Relaxed structures from a DFT study of these cases:
- F on Si's site in MoSi2 (I4/mmm)
- interstitial F in MoSi2 (I4/mmm)
- off-center F on Mo's site in MoSi2 (I4/mmm)

They can include metastable forms and reference structures, such as a clean host or a free molecule. Learned potentials proposed many of the starting structures, and made any amorphous part.

A periodic cell (FMo75Si150), relaxed in r2SCAN:
226
Lattice="-16.0086 0 0 0 16.0086 0 -8.0043 8.0043 -11.7282" pbc="T T T"
Mo -20.795 11.222 -11.711
Mo -11.222 11.222 -11.711
Mo -20.795 20.795 -11.711
Mo -11.222 20.795 -11.711
Mo -8.004 8.004 -11.441
Si -16.009 16.009 -10.467
Si -22.421 9.596 -10.389
Si -19.211 9.608 -10.434
Si -16.009 9.605 -10.443
Si -12.806 9.608 -10.434
Si -9.596 9.596 -10.389
Si -22.409 12.806 -10.434
Si -19.201 12.816 -10.439
Si -16.009 12.802 -10.449
Si -12.816 12.816 -10.439
Si -9.608 12.806 -10.434
Si -22.412 16.009 -10.443
Si -19.215 16.009 -10.449
Si -12.802 16.009 -10.449
Si -9.605 16.009 -10.443
Si -22.409 19.211 -10.434
Si -19.201 19.201 -10.439
Si -16.009 19.215 -10.449
Si -12.816 19.201 -10.439
Si -9.608 19.211 -10.434
Si -22.421 22.421 -10.389
Si -19.211 22.409 -10.434
Si -16.009 22.412 -10.443
Si -12.806 22.409 -10.434
Si -9.596 22.421 -10.389
Si -20.81 8.004 -9.086
Si -17.609 8.004 -9.105
Si -14.408 8.004 -9.105
Si -11.207 8.004 -9.086
Si -20.813 11.205 -9.097
Si -17.611 11.2 -9.111
Si -14.406 11.2 -9.111
Si -11.205 11.205 -9.097
Si -8.004 11.207 -9.086
Si -20.817 14.406 -9.111
Si -17.614 14.403 -9.127
Si -14.403 14.403 -9.127
Si -11.2 14.406 -9.111
Si -8.004 14.408 -9.105
Si -20.817 17.611 -9.111
Si -17.614 17.614 -9.127
Si -14.403 17.614 -9.127
Si -11.2 17.611 -9.111
Si -8.004 17.609 -9.105
Si -20.813 20.813 -9.097
Si -17.611 20.817 -9.111
Si -14.406 20.817 -9.111
Si -11.205 20.813 -9.097
Si -8.004 20.81 -9.086
Si -8.004 8.004 -9.014
Mo -16.009 16.009 -7.875
Mo -19.209 6.404 -7.816
Mo -16.009 6.405 -7.821
Mo -12.808 6.404 -7.816
Mo -9.619 6.39 -7.783
Mo -6.39 6.39 -7.783
Mo -19.209 9.604 -7.816
Mo -16.009 9.604 -7.821
Mo -12.808 9.604 -7.816
Mo -9.619 9.619 -7.783
Mo -6.39 9.619 -7.783
Mo -19.214 12.803 -7.826
Mo -16.009 12.802 -7.836
Mo -12.803 12.803 -7.826
Mo -9.604 12.808 -7.816
Mo -6.404 12.808 -7.816
Mo -19.215 16.009 -7.836
Mo -12.802 16.009 -7.836
Mo -9.604 16.009 -7.821
Mo -6.405 16.009 -7.821
Mo -19.214 19.214 -7.826
Mo -16.009 19.215 -7.836
Mo -12.803 19.214 -7.826
Mo -9.604 19.209 -7.816
Mo -6.404 19.209 -7.816
Si -17.634 14.383 -6.569
Si -14.383 14.383 -6.569
Si -17.634 17.634 -6.569
Si -14.383 17.634 -6.569
Si -17.61 4.808 -6.538
Si -14.407 4.808 -6.538
Si -11.204 4.805 -6.525
Si -8.004 4.801 -6.516
Si -4.805 4.805 -6.525
Si -17.609 8.004 -6.529
Si -14.408 8.004 -6.529
Si -11.208 8.004 -6.516
Si -8.004 8.004 -6.507
Si -4.801 8.004 -6.516
Si -17.61 11.2 -6.538
Si -14.407 11.2 -6.538
Si -11.204 11.204 -6.525
Si -8.004 11.208 -6.516
Si -4.805 11.204 -6.525
Si -11.2 14.407 -6.538
Si -8.004 14.408 -6.529
Si -4.808 14.407 -6.538
Si -11.2 17.61 -6.538
Si -8.004 17.609 -6.529
Si -4.808 17.61 -6.538
Si -16.009 16.009 -5.468
Si -19.207 6.404 -5.194
Si -16.009 6.405 -5.198
Si -12.81 6.404 -5.194
Si -9.605 6.404 -5.186
Si -6.404 6.404 -5.186
Si -19.207 9.604 -5.194
Si -16.009 9.604 -5.198
Si -12.81 9.604 -5.194
Si -9.605 9.605 -5.186
Si -6.404 9.605 -5.186
Si -19.227 12.79 -5.216
Si -16.009 12.779 -5.223
Si -12.79 12.79 -5.216
Si -9.604 12.81 -5.194
Si -6.404 12.81 -5.194
Si -19.238 16.009 -5.223
Si -12.779 16.009 -5.223
Si -9.604 16.009 -5.198
Si -6.405 16.009 -5.198
Si -19.227 19.227 -5.216
Si -16.009 19.238 -5.223
Si -12.79 19.227 -5.216
Si -9.604 19.207 -5.194
Si -6.404 19.207 -5.194
Mo -17.637 14.38 -3.967
Mo -14.38 14.38 -3.967
Mo -17.637 17.637 -3.967
Mo -14.38 17.637 -3.967
Mo -17.609 4.799 -3.912
Mo -14.408 4.799 -3.912
Mo -11.204 4.804 -3.908
Mo -8.004 4.798 -3.902
Mo -4.804 4.804 -3.908
Mo -17.607 8.004 -3.908
Mo -14.41 8.004 -3.908
Mo -11.21 8.004 -3.902
Mo -8.004 8.004 -3.899
Mo -4.798 8.004 -3.902
Mo -17.609 11.209 -3.912
Mo -14.408 11.209 -3.912
Mo -11.204 11.204 -3.908
Mo -8.004 11.21 -3.902
Mo -4.804 11.204 -3.908
Mo -11.209 14.408 -3.912
Mo -8.004 14.41 -3.908
Mo -4.799 14.408 -3.912
Mo -11.209 17.609 -3.912
Mo -8.004 17.607 -3.908
Mo -4.799 17.609 -3.912
Si -16.009 16.009 -3.255
Si -16.009 3.159 -2.625
Si -12.78 3.228 -2.637
Si -9.603 3.2 -2.62
Si -6.406 3.2 -2.62
Si -3.228 3.228 -2.637
Si -16.009 6.4 -2.624
Si -12.808 6.406 -2.62
Si -9.605 6.404 -2.62
Si -6.404 6.404 -2.62
Si -3.2 6.406 -2.62
Si -16.009 9.609 -2.624
Si -12.808 9.603 -2.62
Si -9.605 9.605 -2.62
Si -6.404 9.605 -2.62
Si -3.2 9.603 -2.62
Si -16.009 12.85 -2.625
Si -12.78 12.78 -2.637
Si -9.603 12.808 -2.62
Si -6.406 12.808 -2.62
Si -3.228 12.78 -2.637
Si -12.85 16.009 -2.625
Si -9.609 16.009 -2.624
Si -6.4 16.009 -2.624
Si -3.159 16.009 -2.625
F -16.009 16.009 -1.687
Si -11.205 1.597 -1.288
Si -8.004 1.598 -1.288
Si -4.803 1.597 -1.288
Si -14.28 1.729 -1.262
Si -1.729 1.729 -1.262
Si -14.412 4.803 -1.288
Si -11.202 4.806 -1.285
Si -8.004 4.8 -1.289
Si -4.806 4.806 -1.285
Si -1.597 4.803 -1.288
Si -14.411 8.004 -1.288
Si -11.209 8.004 -1.289
Si -8.004 8.004 -1.293
Si -4.8 8.004 -1.289
Si -1.598 8.004 -1.288
Si -14.412 11.205 -1.288
Si -11.202 11.202 -1.285
Si -8.004 11.209 -1.289
Si -4.806 11.202 -1.285
Si -1.597 11.205 -1.288
Si -14.28 14.28 -1.262
Si -1.729 14.28 -1.262
Si -11.205 14.412 -1.288
Si -8.004 14.411 -1.288
Si -4.803 14.412 -1.288
Mo -9.614 0 -0.001
Mo -6.395 0 -0.001
Mo -16.009 3.182 -0.002
Mo -9.606 3.199 -0.001
Mo -6.402 3.199 -0.001
Mo -12.81 6.402 -0.001
Mo -9.606 6.402 -0.006
Mo -6.402 6.402 -0.006
Mo -3.199 6.402 -0.001
Mo 0 6.395 -0.001
Mo -12.81 9.606 -0.001
Mo -9.606 9.606 -0.006
Mo -6.402 9.606 -0.006
Mo -3.199 9.606 -0.001
Mo 0 9.614 -0.001
Mo -16.009 12.827 -0.002
Mo -9.606 12.81 -0.001
Mo -6.402 12.81 -0.001
Mo -12.827 16.009 -0.002
Mo -3.182 16.009 -0.002

A periodic cell (FMo75Si150), relaxed in r2SCAN:
226
Lattice="-16.0086 0 0 0 16.0086 0 -8.0043 8.0043 -11.7282" pbc="T T T"
Mo -20.782 8.016 -11.705
Mo -17.604 8.006 -11.724
Mo -14.413 8.006 -11.724
Mo -11.235 8.016 -11.705
Mo -8.004 8.034 -11.721
Mo -20.794 11.221 -11.717
Mo -17.606 11.21 -11.726
Mo -14.412 11.21 -11.726
Mo -11.223 11.221 -11.717
Mo -20.806 17.604 -11.727
Mo -11.211 17.604 -11.727
Mo -20.794 20.799 -11.713
Mo -17.606 20.807 -11.725
Mo -14.411 20.807 -11.725
Mo -11.223 20.799 -11.713
Si -22.412 9.61 -10.422
Si -19.193 9.612 -10.428
Si -16.009 9.609 -10.436
Si -12.824 9.612 -10.428
Si -9.605 9.61 -10.422
Si -22.414 12.809 -10.438
Si -19.2 12.816 -10.434
Si -16.009 12.809 -10.434
Si -12.817 12.816 -10.434
Si -9.604 12.809 -10.438
Si -22.412 16.007 -10.441
Si -19.208 16.006 -10.439
Si -16.009 16.006 -10.443
Si -12.809 16.006 -10.439
Si -9.605 16.007 -10.441
Si -22.413 19.207 -10.441
Si -19.199 19.2 -10.434
Si -16.009 19.207 -10.44
Si -12.818 19.2 -10.434
Si -9.605 19.207 -10.441
Si -22.415 22.419 -10.434
Si -19.191 22.407 -10.429
Si -16.009 22.411 -10.438
Si -12.826 22.407 -10.429
Si -9.602 22.419 -10.434
Si -20.803 8.006 -9.1
Si -17.606 8.006 -9.102
Si -14.411 8.006 -9.102
Si -11.214 8.006 -9.1
Si -8.004 8.008 -9.103
Si -20.807 11.208 -9.104
Si -17.605 11.213 -9.101
Si -14.412 11.213 -9.101
Si -11.21 11.208 -9.104
Si -8.004 11.21 -9.106
Si -20.813 14.406 -9.108
Si -17.612 14.406 -9.103
Si -14.405 14.406 -9.103
Si -11.204 14.406 -9.108
Si -8.004 14.409 -9.108
Si -20.813 17.609 -9.109
Si -17.608 17.603 -9.108
Si -14.409 17.603 -9.108
Si -11.204 17.609 -9.109
Si -8.004 17.608 -9.11
Si -20.808 20.811 -9.106
Si -17.607 20.81 -9.105
Si -14.41 20.81 -9.105
Si -11.209 20.811 -9.106
Si -8.004 20.811 -9.117
Mo -19.208 6.402 -7.816
Mo -16.009 6.402 -7.815
Mo -12.809 6.402 -7.816
Mo -9.605 6.403 -7.823
Mo -6.404 6.403 -7.823
Mo -19.209 9.605 -7.816
Mo -16.009 9.606 -7.816
Mo -12.809 9.605 -7.816
Mo -9.604 9.605 -7.82
Mo -6.404 9.605 -7.82
Mo -19.218 12.801 -7.824
Mo -16.009 12.81 -7.818
Mo -12.799 12.801 -7.824
Mo -9.602 12.805 -7.821
Mo -6.407 12.805 -7.821
Mo -19.22 16.012 -7.826
Mo -16.009 16.011 -7.825
Mo -12.798 16.012 -7.826
Mo -9.602 16.01 -7.822
Mo -6.406 16.01 -7.822
Mo -19.212 19.211 -7.819
Mo -16.009 19.211 -7.82
Mo -12.805 19.211 -7.819
Mo -9.602 19.213 -7.825
Mo -6.407 19.213 -7.825
Si -17.61 4.804 -6.532
Si -14.407 4.804 -6.532
Si -11.2 4.807 -6.535
Si -8.004 4.803 -6.535
Si -4.808 4.807 -6.535
Si -17.608 8.004 -6.53
Si -14.409 8.004 -6.53
Si -11.203 8.004 -6.533
Si -8.004 8.005 -6.533
Si -4.805 8.004 -6.533
Si -17.608 11.208 -6.528
Si -14.409 11.208 -6.528
Si -11.199 11.202 -6.533
Si -8.004 11.205 -6.531
Si -4.809 11.202 -6.533
Si -17.627 14.4 -6.527
Si -14.39 14.4 -6.527
Si -11.192 14.405 -6.539
Si -8.004 14.407 -6.531
Si -4.817 14.405 -6.539
Si -17.625 17.615 -6.545
Si -14.393 17.615 -6.545
Si -11.198 17.611 -6.535
Si -8.004 17.61 -6.534
Si -4.811 17.611 -6.535
Si -16.009 16.037 -5.283
Si -19.215 6.406 -5.2
Si -16.009 6.403 -5.197
Si -12.802 6.406 -5.2
Si -9.602 6.405 -5.201
Si -6.406 6.405 -5.201
Si -19.22 9.595 -5.201
Si -16.009 9.601 -5.201
Si -12.797 9.595 -5.201
Si -9.601 9.601 -5.2
Si -6.407 9.601 -5.2
Si -19.225 12.787 -5.217
Si -12.792 12.787 -5.217
Si -9.602 12.802 -5.199
Si -6.406 12.802 -5.199
Si -16.009 12.858 -5.164
Si -19.245 16.007 -5.215
Si -12.773 16.007 -5.215
Si -9.601 16.009 -5.197
Si -6.408 16.009 -5.197
Si -19.232 19.229 -5.207
Si -16.009 19.216 -5.21
Si -12.785 19.229 -5.207
Si -9.601 19.213 -5.201
Si -6.408 19.213 -5.201
Mo -17.771 14.388 -3.959
Mo -14.246 14.388 -3.959
Mo -17.614 4.8 -3.909
Mo -14.403 4.8 -3.909
Mo -11.2 4.807 -3.912
Mo -8.004 4.805 -3.912
Mo -4.808 4.807 -3.912
Mo -17.612 7.997 -3.91
Mo -14.405 7.997 -3.91
Mo -11.201 8.001 -3.911
Mo -8.004 8.003 -3.912
Mo -4.807 8.001 -3.911
Mo -17.619 11.18 -3.912
Mo -14.398 11.18 -3.912
Mo -11.197 11.197 -3.911
Mo -8.004 11.203 -3.91
Mo -4.811 11.197 -3.911
Mo -11.186 14.408 -3.904
Mo -8.004 14.407 -3.91
Mo -4.822 14.408 -3.904
Mo -17.636 17.624 -3.923
Mo -14.381 17.624 -3.923
Mo -11.2 17.618 -3.911
Mo -8.004 17.613 -3.911
Mo -4.809 17.618 -3.911
F -16.009 14.998 -2.973
Si -12.783 3.22 -2.628
Si -9.599 3.207 -2.622
Si -6.41 3.207 -2.622
Si -3.225 3.22 -2.628
Si -16.009 3.264 -2.623
Si -16.009 6.405 -2.622
Si -12.801 6.405 -2.623
Si -9.601 6.405 -2.622
Si -6.408 6.405 -2.622
Si -3.207 6.405 -2.623
Si -16.009 9.584 -2.625
Si -12.799 9.594 -2.624
Si -9.601 9.6 -2.621
Si -6.407 9.6 -2.621
Si -3.21 9.594 -2.624
Si -16.009 12.579 -2.593
Si -12.77 12.788 -2.624
Si -9.599 12.806 -2.622
Si -6.409 12.806 -2.622
Si -3.238 12.788 -2.624
Si -12.797 16.012 -2.614
Si -9.599 16.009 -2.621
Si -6.409 16.009 -2.621
Si -3.212 16.012 -2.614
Si -16.009 16.599 -2.409
Si -11.183 1.606 -1.285
Si -8.004 1.604 -1.286
Si -4.826 1.606 -1.285
Si -14.398 4.813 -1.282
Si -11.196 4.809 -1.286
Si -8.004 4.805 -1.287
Si -4.812 4.809 -1.286
Si -1.611 4.813 -1.282
Si -14.403 7.999 -1.288
Si -11.202 8.002 -1.287
Si -8.004 8.002 -1.288
Si -4.807 8.002 -1.287
Si -1.605 7.999 -1.288
Si -14.37 11.177 -1.279
Si -11.192 11.198 -1.286
Si -8.004 11.202 -1.288
Si -4.817 11.198 -1.286
Si -1.639 11.177 -1.279
Si -11.19 14.409 -1.284
Si -8.004 14.408 -1.287
Si -4.819 14.409 -1.284
Si -14.272 1.644 -1.229
Si -1.737 1.644 -1.229
Si -14.289 14.372 -1.227
Si -1.719 14.372 -1.227
Mo -16.009 3.205 -0.004
Mo -16.009 6.403 -0.003
Mo -12.804 6.404 0
Mo -9.603 6.404 0
Mo -6.406 6.404 0
Mo -3.204 6.404 0
Mo -16.009 9.601 -0.003
Mo -9.603 9.601 0
Mo -6.406 9.601 0
Mo -16.009 12.811 -0.039

A periodic cell (FMo74Si150), relaxed in r2SCAN:
225
Lattice="-16.0086 0 0 0 16.0086 0 -8.0043 8.0043 -11.7282" pbc="T T T"
Mo -20.785 11.232 -11.72
Mo -17.605 11.208 -11.727
Mo -14.413 11.208 -11.727
Mo -11.232 11.232 -11.72
Mo -20.809 14.413 -11.727
Mo -11.208 14.413 -11.727
Mo -20.809 17.605 -11.727
Mo -11.208 17.605 -11.727
Mo -20.785 20.785 -11.72
Mo -17.605 20.809 -11.727
Mo -14.413 20.809 -11.727
Mo -11.232 20.785 -11.72
Si -22.475 9.542 -10.501
Si -9.542 9.542 -10.501
Si -22.475 22.475 -10.501
Si -9.542 22.475 -10.501
Si -19.207 9.616 -10.433
Si -16.009 9.607 -10.44
Si -12.81 9.616 -10.433
Si -22.401 12.81 -10.433
Si -19.198 12.819 -10.435
Si -16.009 12.808 -10.44
Si -12.819 12.819 -10.435
Si -9.616 12.81 -10.433
Si -22.41 16.009 -10.44
Si -19.209 16.009 -10.44
Si -16.009 16.009 -10.445
Si -12.808 16.009 -10.44
Si -9.607 16.009 -10.44
Si -22.401 19.207 -10.433
Si -19.198 19.198 -10.435
Si -16.009 19.209 -10.44
Si -12.819 19.198 -10.435
Si -9.616 19.207 -10.433
Si -19.207 22.401 -10.433
Si -16.009 22.41 -10.44
Si -12.81 22.401 -10.433
Si -20.807 8.004 -9.116
Si -17.611 8.004 -9.106
Si -14.406 8.004 -9.106
Si -11.21 8.004 -9.116
Si -8.004 8.004 -9.11
Si -20.827 11.19 -9.115
Si -17.609 11.206 -9.105
Si -14.408 11.206 -9.105
Si -11.19 11.19 -9.115
Si -8.004 11.21 -9.116
Si -20.811 14.408 -9.105
Si -17.608 14.409 -9.107
Si -14.409 14.409 -9.107
Si -11.206 14.408 -9.105
Si -8.004 14.406 -9.106
Si -20.811 17.609 -9.105
Si -17.608 17.608 -9.107
Si -14.409 17.608 -9.107
Si -11.206 17.609 -9.105
Si -8.004 17.611 -9.106
Si -20.827 20.827 -9.115
Si -17.609 20.811 -9.105
Si -14.408 20.811 -9.105
Si -11.19 20.827 -9.115
Si -8.004 20.807 -9.116
Mo -19.21 6.403 -7.816
Mo -16.009 6.403 -7.818
Mo -12.807 6.403 -7.816
Mo -9.601 6.408 -7.832
Mo -6.408 6.408 -7.832
Mo -19.21 9.606 -7.816
Mo -16.009 9.605 -7.818
Mo -12.807 9.606 -7.816
Mo -9.601 9.601 -7.832
Mo -6.408 9.601 -7.832
Mo -19.21 12.807 -7.817
Mo -16.009 12.809 -7.816
Mo -12.807 12.807 -7.817
Mo -9.606 12.807 -7.816
Mo -6.403 12.807 -7.816
Mo -19.208 16.009 -7.816
Mo -16.009 16.009 -7.821
Mo -12.809 16.009 -7.816
Mo -9.605 16.009 -7.818
Mo -6.403 16.009 -7.818
Mo -19.21 19.21 -7.817
Mo -16.009 19.208 -7.816
Mo -12.807 19.21 -7.817
Mo -9.606 19.21 -7.816
Mo -6.403 19.21 -7.816
Si -17.611 4.805 -6.531
Si -14.406 4.805 -6.531
Si -11.202 4.807 -6.536
Si -8.004 4.801 -6.535
Si -4.807 4.807 -6.536
Si -17.61 8.004 -6.53
Si -14.407 8.004 -6.53
Si -11.208 8.004 -6.535
Si -8.004 8.004 -6.544
Si -4.801 8.004 -6.535
Si -17.611 11.204 -6.531
Si -14.406 11.204 -6.531
Si -11.202 11.202 -6.536
Si -8.004 11.208 -6.535
Si -4.807 11.202 -6.536
Si -17.618 14.399 -6.536
Si -14.399 14.399 -6.536
Si -11.204 14.406 -6.531
Si -8.004 14.407 -6.53
Si -4.805 14.406 -6.531
Si -17.618 17.618 -6.536
Si -14.399 17.618 -6.536
Si -11.204 17.611 -6.531
Si -8.004 17.61 -6.53
Si -4.805 17.611 -6.531
Si -16.009 16.009 -5.283
Si -19.211 6.403 -5.198
Si -16.009 6.404 -5.196
Si -12.807 6.403 -5.198
Si -9.603 6.405 -5.205
Si -6.405 6.405 -5.205
Si -19.211 9.606 -5.198
Si -16.009 9.604 -5.196
Si -12.807 9.606 -5.198
Si -9.603 9.603 -5.205
Si -6.405 9.603 -5.205
Si -19.219 12.799 -5.2
Si -16.009 12.796 -5.195
Si -12.799 12.799 -5.2
Si -9.606 12.807 -5.198
Si -6.403 12.807 -5.198
Si -19.222 16.009 -5.195
Si -12.796 16.009 -5.195
Si -9.604 16.009 -5.196
Si -6.404 16.009 -5.196
Si -19.219 19.219 -5.2
Si -16.009 19.222 -5.195
Si -12.799 19.219 -5.2
Si -9.606 19.211 -5.198
Si -6.403 19.211 -5.198
Mo -17.612 4.801 -3.909
Mo -14.405 4.801 -3.909
Mo -11.202 4.807 -3.911
Mo -8.004 4.805 -3.913
Mo -4.807 4.807 -3.911
Mo -17.609 8.004 -3.908
Mo -14.408 8.004 -3.908
Mo -11.203 8.004 -3.913
Mo -8.004 8.004 -3.919
Mo -4.805 8.004 -3.913
Mo -17.612 11.207 -3.909
Mo -14.405 11.207 -3.909
Mo -11.202 11.202 -3.911
Mo -8.004 11.203 -3.913
Mo -4.807 11.202 -3.911
Mo -17.611 14.406 -3.901
Mo -14.406 14.406 -3.901
Mo -11.207 14.405 -3.909
Mo -8.004 14.408 -3.908
Mo -4.801 14.405 -3.909
Mo -17.611 17.611 -3.901
Mo -14.406 17.611 -3.901
Mo -11.207 17.612 -3.909
Mo -8.004 17.609 -3.908
Mo -4.801 17.612 -3.909
Si -16.009 16.009 -2.871
Si -16.009 3.179 -2.598
Si -12.782 3.227 -2.629
Si -9.599 3.206 -2.622
Si -6.41 3.206 -2.622
Si -3.227 3.227 -2.629
Si -16.009 6.402 -2.623
Si -12.803 6.41 -2.622
Si -9.603 6.406 -2.625
Si -6.406 6.406 -2.625
Si -3.206 6.41 -2.622
Si -16.009 9.606 -2.623
Si -12.803 9.599 -2.622
Si -9.603 9.603 -2.625
Si -6.406 9.603 -2.625
Si -3.206 9.599 -2.622
Si -16.009 12.829 -2.598
Si -12.782 12.782 -2.629
Si -9.599 12.803 -2.622
Si -6.41 12.803 -2.622
Si -3.227 12.782 -2.629
Si -12.829 16.009 -2.598
Si -9.606 16.009 -2.623
Si -6.402 16.009 -2.623
Si -3.179 16.009 -2.598
Si -11.195 1.61 -1.29
Si -8.004 1.601 -1.286
Si -4.813 1.61 -1.29
Si -14.29 1.719 -1.265
Si -1.719 1.719 -1.265
Si -14.398 4.813 -1.29
Si -11.198 4.81 -1.283
Si -8.004 4.806 -1.287
Si -4.81 4.81 -1.283
Si -1.61 4.813 -1.29
Si -14.407 8.004 -1.286
Si -11.203 8.004 -1.287
Si -8.004 8.004 -1.29
Si -4.806 8.004 -1.287
Si -1.601 8.004 -1.286
Si -14.398 11.195 -1.29
Si -11.198 11.198 -1.283
Si -8.004 11.203 -1.287
Si -4.81 11.198 -1.283
Si -1.61 11.195 -1.29
Si -14.29 14.29 -1.265
Si -1.719 14.29 -1.265
Si -11.195 14.398 -1.29
Si -8.004 14.407 -1.286
Si -4.813 14.398 -1.29
F -16.009 16.009 -1.194
Mo -12.795 0 -0.001
Mo -9.616 0 0
Mo -6.393 0 0
Mo -3.214 0 -0.001
Mo 0 3.214 -0.001
Mo -9.602 6.406 0
Mo -6.406 6.406 0
Mo 0 6.393 0
Mo -9.602 9.602 0
Mo -6.406 9.602 0
Mo 0 9.616 0
Mo 0 12.795 -0.001
